Relaxed structures: β-In0.25Ga1.75O3/β-AlIn0.5Ga0.5O3 on β-Al0.5In0.5GaO3(010)

Each layer is strained to the substrate's lattice, and an alloy is one ordered cell. In a superlattice, the layers' middles were held while the interfaces relaxed.

Bulk beta-AlIn0.5Ga0.5O3, strained in its (010) plane (AlIn0.5Ga0.5O3), relaxed in r2SCAN:
{"group": "P2/m", "cell": {"a": 5.867, "b": 3.063, "c": 12.506, "beta": 102.9}, "sites": [["Al", "2m", 0.2107, 0, 0.9166], ["Al", "2n", 0.2948, 0.5, 0.1426], ["Ga", "2n", 0.2007, 0.5, 0.4032], ["In", "2m", 0.3329, 0, 0.667], ["O", "2m", 0.0981, 0, 0.1437], ["O", "2m", 0.2584, 0, 0.4876], ["O", "2m", 0.4532, 0, 0.8463], ["O", "2n", 0.0981, 0.5, 0.6735], ["O", "2n", 0.2519, 0.5, 0.991], ["O", "2n", 0.3985, 0.5, 0.3058]]}

A superlattice of the two layers (14 Al, 32 Ga, 10 In and 84 O atoms), relaxed in r2SCAN:
140
Lattice="5.867 0 0 -2.7913 12.1905 0 0 0 21.4925" pbc="T T T"
Al 4.387 1.007 0.046
O 0.192 6.102 0.017
O 0.277 10.141 0.042
Ga -1.344 11.101 0.044
O 0.143 1.776 0.079
O 2.803 1.914 0.053
O 2.857 10.306 0.073
O -1.212 8.169 1.367
O 4.347 0.063 1.548
O 1.5 3.777 1.523
O 4.413 4.047 1.534
Ga 0.082 4.995 1.504
Ga 3.046 7.313 1.47
O 1.532 8.399 1.454
Al 1.345 1.777 1.569
Al 1.692 10.381 1.569
O -1.285 12.11 1.59
O 2.971 6.296 3.027
In 0.074 8.104 3.019
Al 4.393 1.017 3.062
O 0.167 1.761 3.075
O 2.782 1.895 3.057
In 2.995 4.103 3.053
O 0.191 5.952 3.08
O 0.289 10.293 3.055
O 2.9 10.396 3.068
Al -1.332 11.155 3.08
O 4.364 0.11 4.594
Al 1.332 1.739 4.594
O 1.484 3.728 4.594
O 4.38 3.981 4.594
Ga 0.052 4.916 4.594
Ga 3.024 7.275 4.594
O -1.304 8.21 4.594
O 1.591 8.463 4.594
Al 1.744 10.452 4.594
O -1.288 12.08 4.594
Al 4.398 1.016 6.126
O 0.174 1.752 6.126
O 2.779 1.873 6.126
In 2.985 4.06 6.126
O 0.155 5.944 6.126
O 2.92 6.246 6.126
In 0.091 8.131 6.126
O 0.297 10.317 6.126
O 2.901 10.439 6.126
Al -1.323 11.174 6.126
O 4.354 0.082 7.642
Al 1.344 1.751 7.637
Al 1.736 10.42 7.638
O 1.498 3.74 7.66
O 4.378 4.001 7.656
Ga 0.06 4.916 7.655
Ga 3.023 7.287 7.662
O -1.299 8.221 7.677
O 1.574 8.453 7.667
O -1.291 12.076 7.658
O 0.134 1.779 9.116
O 2.795 1.908 9.142
Al 4.38 1.006 9.154
In 3.009 4.115 9.201
O 0.178 5.959 9.169
O 2.968 6.307 9.226
In 0.067 8.099 9.244
O 0.283 10.277 9.195
O 2.894 10.368 9.172
Al -1.34 11.129 9.159
O 4.343 0.039 10.652
Ga 1.316 1.789 10.677
O 1.519 3.85 10.728
O 4.419 4.043 10.73
Al 1.689 10.364 10.675
O -1.298 12.061 10.664
Ga 0.071 5.02 10.753
Ga 3.042 7.318 10.783
O 1.525 8.397 10.806
O -1.221 8.177 10.893
Ga 4.37 0.996 12.228
O 0.147 1.839 12.24
O 0.181 6.116 12.246
O 0.272 10.136 12.222
O 2.84 10.303 12.19
Ga -1.353 11.08 12.227
O 2.757 1.948 12.262
In 3.036 4.125 12.275
O 2.974 6.276 12.292
Ga 0.066 8.127 12.317
O 4.326 0.014 13.793
Ga 1.329 1.816 13.789
O 1.525 3.903 13.803
O 4.448 4.098 13.801
Ga 0.091 5.096 13.795
Ga 3.064 7.325 13.803
O -1.158 8.147 13.821
O 1.454 8.289 13.792
Ga 1.675 10.294 13.771
O -1.314 12.066 13.791
Ga 4.37 1.013 15.337
O 0.143 1.862 15.337
O 2.762 1.978 15.337
In 3.047 4.173 15.337
O 0.185 6.117 15.337
O 3.005 6.322 15.337
Ga 0.046 8.082 15.337
O 0.248 10.085 15.337
O 2.879 10.192 15.337
Ga -1.358 11.063 15.337
O 4.328 -0.001 16.876
Ga 1.333 1.835 16.876
O 1.533 3.912 16.876
O 4.444 4.099 16.876
Ga 0.089 5.094 16.876
Ga 3.061 7.334 16.876
O -1.153 8.135 16.876
O 1.443 8.272 16.876
Ga 1.661 10.263 16.876
O -1.31 12.077 16.876
Ga 4.367 1.004 18.434
O 0.147 1.847 18.427
O 2.762 1.971 18.416
In 3.045 4.152 18.416
O 0.191 6.119 18.419
O 3.001 6.309 18.406
Ga 0.053 8.096 18.404
O 0.253 10.097 18.426
O 2.869 10.222 18.438
Ga -1.355 11.072 18.422
Ga 3.066 7.317 19.943
O -1.152 8.137 19.926
O 4.34 0.065 20.027
Ga 1.309 1.81 19.996
O 1.519 3.878 19.963
O 4.45 4.085 19.952
Ga 0.09 5.092 19.956
O 1.461 8.295 19.962
Ga 1.677 10.32 19.997
O -1.296 12.073 19.967
Ga 0.074 8.122 21.431
In 3.037 4.104 21.481
O 2.978 6.264 21.456
